Relaxed structures: Pnnm Pd2B(101) on P3121 BaZnO2(0001)

2 cells of Pd2B(101) on 2 of BaZnO2(0001), with [10-1] along [11-20]; the film is strained by +3.7% and −1.1% in the plane and −1.4% along its normal. The learned potential PET-MAD placed the film on the substrate, for up to three pairs of terminations. DFT then relaxed up to 6 Å on each side of the interface, with the rest of the substrate held and the rest of the film rigid, and the same atoms of each slab alone.

The interface (20 B, 18 Ba, 36 O, 40 Pd and 18 Zn atoms), relaxed in r2SCAN+rVV10:
132
Lattice="5.8628 0 0 0 10.1546 0 0 0 44.8" pbc="T T F"
Ba 5.31 4.642 6.601
O 0.477 2.327 6.673
Ba 1.732 0.103 6.832
O 0.627 8.069 7.212
O 3.474 3.701 7.667
Zn 1.759 3.035 7.929
Zn 4.928 8.237 8.136
O 3.646 9.53 8.52
O 0.676 4.419 8.823
Ba 4.808 1.912 8.972
Ba 1.965 6.718 9.044
O 1.623 1.456 9.245
O 4.551 6.75 9.353
Zn 5.265 5.138 10.134
Zn 2.476 10.129 10.095
O 1.669 8.636 10.977
O 4.51 3.641 11.069
Ba 1.891 3.332 11.221
Ba 4.895 8.448 11.355
O 3.77 0.65 11.491
O 0.812 5.743 11.52
Zn 4.647 2.105 12.371
Zn 1.716 7.182 12.371
O 0.509 2.146 13.209
O 3.44 7.223 13.209
Ba 2.027 0 13.488
Ba 4.959 5.077 13.488
O 3.44 2.932 13.766
O 0.509 8.009 13.766
Zn 1.716 2.972 14.604
Zn 4.647 8.05 14.604
O 0.819 4.445 15.443
O 3.75 9.522 15.443
Ba 4.849 1.756 15.721
Ba 1.918 6.833 15.721
O 1.604 1.513 16
O 4.535 6.591 16
Zn 2.43 0 16.838
Zn 5.362 5.077 16.838
O 4.535 3.564 17.677
O 1.604 8.641 17.677
Ba 1.918 3.322 17.955
Ba 4.849 8.399 17.955
O 3.75 0.632 18.233
O 0.819 5.71 18.233
Zn 4.647 2.105 19.072
Zn 1.716 7.182 19.072
O 0.509 2.146 19.91
O 3.44 7.223 19.91
Ba 2.027 0 20.189
Ba 4.959 5.077 20.189
O 3.44 2.932 20.467
O 0.509 8.009 20.467
Zn 1.713 2.97 21.299
Zn 4.637 8.062 21.273
O 3.832 9.575 22.134
O 0.786 4.344 22.248
Ba 4.842 1.823 22.393
Ba 1.931 6.69 22.353
O 4.598 6.566 22.615
O 1.59 1.48 22.682
Zn 2.423 0.017 23.567
Zn 5.16 5.24 23.862
O 1.72 8.509 24.154
O 4.507 3.509 24.394
Ba 5.019 8.591 24.397
Ba 1.786 3.393 24.558
O 3.694 0.715 24.927
O 0.843 5.823 24.976
O 3.814 6.511 25.505
Zn 1.862 7.341 25.694
Zn 4.519 2.266 25.834
B 4.131 6.355 26.766
Pd 3.146 9.71 26.877
Pd 0.394 0.42 27.15
Pd 0.363 5.484 27.195
Pd 3.365 4.497 27.512
B 1.363 8.749 27.513
B 4.355 1.078 27.646
B 1.427 3.781 27.674
Pd 2.496 1.985 28.241
Pd 5.467 2.853 28.227
Pd 2.618 7.187 28.209
Pd 5.384 7.984 28.159
Pd 4.401 0.318 29.543
Pd 1.518 9.528 29.511
Pd 1.504 4.48 29.633
Pd 4.591 5.57 29.646
B 2.657 6.227 30.123
B 5.516 8.731 30.148
B 2.537 1.151 30.163
B 5.468 3.72 30.16
Pd 0.669 1.902 30.794
Pd 3.642 2.91 30.789
Pd 0.796 7.045 30.792
Pd 3.644 8.016 30.807
Pd 2.732 0.394 32.103
Pd 5.643 4.461 32.106
Pd 2.732 5.471 32.103
Pd 5.643 9.539 32.106
B 0.831 1.156 32.731
B 3.763 3.691 32.732
B 0.831 6.234 32.731
B 3.763 8.768 32.732
Pd 4.796 1.916 33.36
Pd 1.882 2.927 33.355
Pd 4.796 6.993 33.36
Pd 1.882 8.004 33.355
Pd 0.926 0.385 34.666
Pd 3.86 4.458 34.67
Pd 0.926 5.463 34.666
Pd 3.86 9.535 34.67
B 4.925 1.159 35.312
B 1.996 3.683 35.31
B 4.925 6.237 35.312
B 1.996 8.761 35.31
Pd 3.013 1.872 35.873
Pd 0.085 2.968 35.868
Pd 3.013 6.949 35.873
Pd 0.085 8.045 35.868
Pd 5.007 0.368 37.261
Pd 2.074 4.474 37.259
Pd 5.007 5.445 37.261
Pd 2.074 9.552 37.259
B 3.161 1.14 37.899
B 0.227 3.696 37.895
B 3.161 6.217 37.899
B 0.227 8.774 37.895
Pd 1.255 1.89 38.223
Pd 4.183 2.95 38.223
Pd 1.255 6.968 38.223
Pd 4.183 8.028 38.223

The strained slab of Pnnm Pd2B(101) alone (20 B and 40 Pd atoms), relaxed in r2SCAN+rVV10:
60
Lattice="5.8628 0 0 0 10.1546 0 0 0 24" pbc="T T F"
Pd 0.389 0.442 6.503
Pd 3.32 4.472 6.505
Pd 0.389 5.519 6.503
Pd 3.32 9.549 6.505
B 4.326 1.19 6.817
B 1.394 3.724 6.819
B 4.326 6.268 6.817
B 1.394 8.802 6.819
Pd 2.478 1.979 7.464
Pd 5.409 2.936 7.466
Pd 2.478 7.056 7.464
Pd 5.409 8.013 7.466
Pd 4.474 0.461 8.84
Pd 1.541 4.455 8.842
Pd 4.474 5.538 8.84
Pd 1.541 9.533 8.842
B 2.565 1.195 9.419
B 5.496 3.722 9.421
B 2.565 6.272 9.419
B 5.496 8.799 9.421
Pd 0.708 1.957 10.064
Pd 3.639 2.96 10.06
Pd 0.708 7.034 10.064
Pd 3.639 8.037 10.06
Pd 2.714 0.429 11.372
Pd 5.625 4.496 11.375
Pd 2.714 5.506 11.372
Pd 5.625 9.573 11.375
B 0.813 1.191 12
B 3.745 3.726 12
B 0.813 6.268 12
B 3.745 8.803 12
Pd 4.778 1.95 12.629
Pd 1.864 2.961 12.623
Pd 4.778 7.028 12.629
Pd 1.864 8.039 12.623
Pd 0.908 0.42 13.934
Pd 3.842 4.492 13.939
Pd 0.908 5.497 13.934
Pd 3.842 9.57 13.939
B 4.907 1.194 14.58
B 1.978 3.718 14.578
B 4.907 6.271 14.58
B 1.978 8.795 14.578
Pd 2.995 1.906 15.141
Pd 0.067 3.002 15.137
Pd 2.995 6.984 15.141
Pd 0.067 8.079 15.137
Pd 4.989 0.403 16.529
Pd 2.056 4.509 16.527
Pd 4.989 5.48 16.529
Pd 2.056 9.586 16.527
B 3.143 1.175 17.168
B 0.209 3.731 17.164
B 3.143 6.252 17.168
B 0.209 8.808 17.164
Pd 1.237 1.925 17.491
Pd 4.165 2.985 17.491
Pd 1.237 7.002 17.491
Pd 4.165 8.062 17.491

The interface (20 B, 18 Ba, 36 O, 40 Pd and 18 Zn atoms), relaxed in r2SCAN+rVV10:
132
Lattice="5.8628 0 0 0 10.1546 0 0 0 46.08" pbc="T T F"
O 5.829 4.322 7.13
O 3.321 9.894 7.223
Zn 1.423 3.203 7.3
Zn 3.98 8.304 7.356
Ba 4.511 1.972 7.837
O 2.862 4.275 7.768
Ba 1.396 6.399 7.905
O 4.568 6.869 8.177
O 1.214 1.614 8.307
Zn 4.553 4.903 8.474
Zn 2.217 0.091 8.895
O 1.621 8.682 9.805
O 4.619 3.694 10.005
O 3.691 0.719 10.267
Ba 1.882 3.459 10.291
Ba 4.9 8.518 10.324
O 0.877 5.792 10.354
Zn 4.649 2.127 11.196
Zn 1.766 7.203 11.184
O 0.509 2.146 12.087
O 3.44 7.223 12.087
Ba 2.027 0 12.365
Ba 4.959 5.077 12.365
O 3.44 2.932 12.644
O 0.509 8.009 12.644
Zn 1.716 2.972 13.482
Zn 4.647 8.05 13.482
O 0.819 4.445 14.321
O 3.75 9.522 14.321
Ba 4.849 1.756 14.599
Ba 1.918 6.833 14.599
O 1.604 1.513 14.877
O 4.535 6.591 14.877
Zn 2.43 0 15.716
Zn 5.362 5.077 15.716
O 4.535 3.564 16.554
O 1.604 8.641 16.554
Ba 1.918 3.322 16.833
Ba 4.849 8.399 16.833
O 3.75 0.632 17.111
O 0.819 5.71 17.111
Zn 4.647 2.105 17.95
Zn 1.716 7.182 17.95
O 0.509 2.146 18.788
O 3.44 7.223 18.788
Ba 2.027 0 19.066
Ba 4.959 5.077 19.066
O 3.44 2.932 19.345
O 0.509 8.009 19.345
Zn 1.716 2.972 20.183
Zn 4.647 8.05 20.183
O 0.789 4.405 21.025
O 3.785 9.556 21.001
Ba 4.884 1.754 21.26
Ba 1.897 6.858 21.314
O 1.649 1.534 21.6
O 4.509 6.568 21.557
Zn 2.486 0.005 22.399
Zn 5.333 5.064 22.396
O 4.592 3.545 23.347
O 1.712 8.668 23.284
Ba 2.01 3.425 23.457
O 0.853 5.774 23.646
Ba 4.797 8.288 23.695
O 3.739 0.695 23.889
Zn 4.905 1.946 24.563
Zn 1.787 7.146 24.669
O 0.615 2.378 25.401
O 3.46 6.745 25.412
Ba 1.828 0.069 25.671
Ba 5.291 5.087 25.683
O 0.439 8.012 25.77
Pd 0.558 2.703 27.719
Pd 3.3 6.942 27.675
Pd 0.435 7.864 27.839
Pd 3.44 1.862 27.973
B 5.326 1.039 28.31
B 2.363 3.647 28.27
B 5.141 6.265 28.444
B 2.342 8.613 28.371
Pd 4.209 9.487 28.946
Pd 1.292 0.202 29.026
Pd 4.182 4.458 28.971
Pd 1.202 5.292 28.96
Pd 5.219 1.87 30.265
Pd 2.196 2.901 30.281
Pd 5.195 6.979 30.348
Pd 2.277 7.877 30.297
B 1.21 1.112 30.928
B 4.101 3.597 30.913
B 1.195 6.128 30.919
B 4.122 8.762 30.932
Pd 3.093 0.368 31.531
Pd 0.097 4.399 31.558
Pd 3.057 5.373 31.555
Pd 0.136 9.497 31.563
Pd 1.078 1.855 32.867
Pd 3.99 2.865 32.864
Pd 1.078 6.932 32.867
Pd 3.99 7.942 32.864
B 2.958 1.085 33.493
B 0.027 3.627 33.492
B 2.958 6.162 33.493
B 0.027 8.704 33.492
Pd 4.84 0.321 34.115
Pd 1.925 4.387 34.121
Pd 4.84 5.398 34.115
Pd 1.925 9.464 34.121
Pd 2.861 1.851 35.431
Pd 5.795 2.856 35.426
Pd 2.861 6.929 35.431
Pd 5.795 7.933 35.426
B 4.725 1.077 36.071
B 1.796 3.63 36.073
B 4.725 6.154 36.071
B 1.796 8.707 36.073
Pd 0.773 0.361 36.629
Pd 3.708 4.343 36.634
Pd 0.773 5.438 36.629
Pd 3.708 9.42 36.634
Pd 4.647 1.868 38.019
Pd 1.714 2.839 38.021
Pd 4.647 6.945 38.019
Pd 1.714 7.916 38.021
B 0.631 1.09 38.656
B 3.56 3.611 38.66
B 0.631 6.167 38.656
B 3.56 8.688 38.66
Pd 2.538 0.344 38.984
Pd 5.467 4.361 38.983
Pd 2.538 5.421 38.984
Pd 5.467 9.438 38.983

The interface (20 B, 18 Ba, 36 O, 40 Pd and 18 Zn atoms), relaxed in r2SCAN+rVV10:
132
Lattice="5.8628 0 0 0 10.1546 0 0 0 46.08" pbc="T T F"
Ba 2.254 0.129 6.702
O 3.331 2.409 6.967
O 0.81 8.397 7.294
Zn 2.039 3.201 7.904
Zn 5.075 8.2 8.107
O 3.73 9.442 8.574
O 0.964 4.343 8.791
Ba 4.883 1.852 8.915
Ba 2.026 6.802 8.893
O 1.532 1.399 9.062
O 4.649 6.717 9.291
Zn 5.415 5.117 9.996
Zn 2.407 10.13 9.971
O 4.557 3.622 10.879
O 1.649 8.645 10.903
Ba 1.922 3.298 11.163
Ba 4.873 8.479 11.248
O 3.71 0.707 11.359
O 0.862 5.687 11.46
Zn 4.647 2.105 12.263
Zn 1.716 7.182 12.263
O 0.509 2.146 13.101
O 3.44 7.223 13.101
Ba 2.027 0 13.379
Ba 4.959 5.077 13.379
O 3.44 2.932 13.658
O 0.509 8.009 13.658
Zn 1.716 2.972 14.496
Zn 4.647 8.05 14.496
O 0.819 4.445 15.335
O 3.75 9.522 15.335
Ba 4.849 1.756 15.613
Ba 1.918 6.833 15.613
O 1.604 1.513 15.891
O 4.535 6.591 15.891
Zn 2.43 0 16.73
Zn 5.362 5.077 16.73
O 4.535 3.564 17.569
O 1.604 8.641 17.569
Ba 1.918 3.322 17.847
Ba 4.849 8.399 17.847
O 3.75 0.632 18.125
O 0.819 5.71 18.125
Zn 4.647 2.105 18.964
Zn 1.716 7.182 18.964
O 0.509 2.146 19.802
O 3.44 7.223 19.802
Ba 2.027 0 20.081
Ba 4.959 5.077 20.081
O 3.44 2.932 20.359
O 0.509 8.009 20.359
Zn 1.708 2.91 21.2
Zn 4.661 8.125 21.182
O 0.81 4.37 22.04
O 3.73 9.537 22.094
Ba 2 6.726 22.243
Ba 4.759 1.821 22.418
O 1.54 1.406 22.579
O 4.64 6.711 22.564
Zn 5.373 5.125 23.304
Zn 2.333 10.063 23.512
O 4.15 3.845 23.979
O 1.585 8.443 24.188
Ba 4.885 8.518 24.469
Ba 1.823 3.036 24.566
O 3.59 0.733 24.83
O 0.797 5.628 24.843
Zn 1.841 7.048 25.52
O 3.604 7.044 26.142
Ba 4.761 4.749 26.249
O 0.038 2.228 26.298
Zn 4.28 1.227 26.465
Pd 3.686 7.898 28.043
Pd 0.821 1.949 28.22
Pd 0.908 6.962 28.241
Pd 3.679 2.842 28.503
B 1.77 3.707 28.726
B 1.856 8.723 28.723
B 4.818 1.057 28.766
B 4.846 6.404 28.848
Pd 5.817 9.448 29.333
Pd 2.956 0.234 29.358
Pd 2.948 5.392 29.409
Pd 5.849 4.574 29.457
Pd 1.893 2.862 30.709
Pd 1.992 8.005 30.732
Pd 4.942 1.815 30.757
Pd 4.854 7.016 30.784
B 3.013 1.132 31.317
B 0.048 3.641 31.349
B 2.978 6.184 31.347
B 0.093 8.768 31.341
Pd 1.16 0.34 31.971
Pd 4.048 4.413 31.971
Pd 1.128 5.426 31.979
Pd 4.08 9.529 31.986
Pd 3.112 1.889 33.29
Pd 0.2 2.899 33.286
Pd 3.112 6.966 33.29
Pd 0.2 7.976 33.286
B 1.231 1.119 33.915
B 4.162 3.661 33.914
B 1.231 6.196 33.915
B 4.162 8.739 33.914
Pd 5.213 0.355 34.538
Pd 2.264 4.421 34.543
Pd 5.213 5.432 34.538
Pd 2.264 9.498 34.543
Pd 4.257 2.89 35.849
Pd 4.257 7.968 35.849
Pd 1.328 1.885 35.853
Pd 1.328 6.963 35.853
B 5.327 1.111 36.493
B 2.393 3.664 36.495
B 5.327 6.188 36.493
B 2.393 8.742 36.495
Pd 3.416 0.395 37.052
Pd 0.481 4.377 37.056
Pd 3.416 5.473 37.052
Pd 0.481 9.454 37.056
Pd 5.405 1.902 38.442
Pd 2.475 2.873 38.444
Pd 5.405 6.979 38.442
Pd 2.475 7.95 38.444
B 3.558 1.124 39.078
B 0.629 3.645 39.082
B 3.558 6.202 39.078
B 0.629 8.722 39.082
Pd 1.651 0.378 39.406
Pd 4.585 4.395 39.406
Pd 1.651 5.455 39.406
Pd 4.585 9.472 39.406
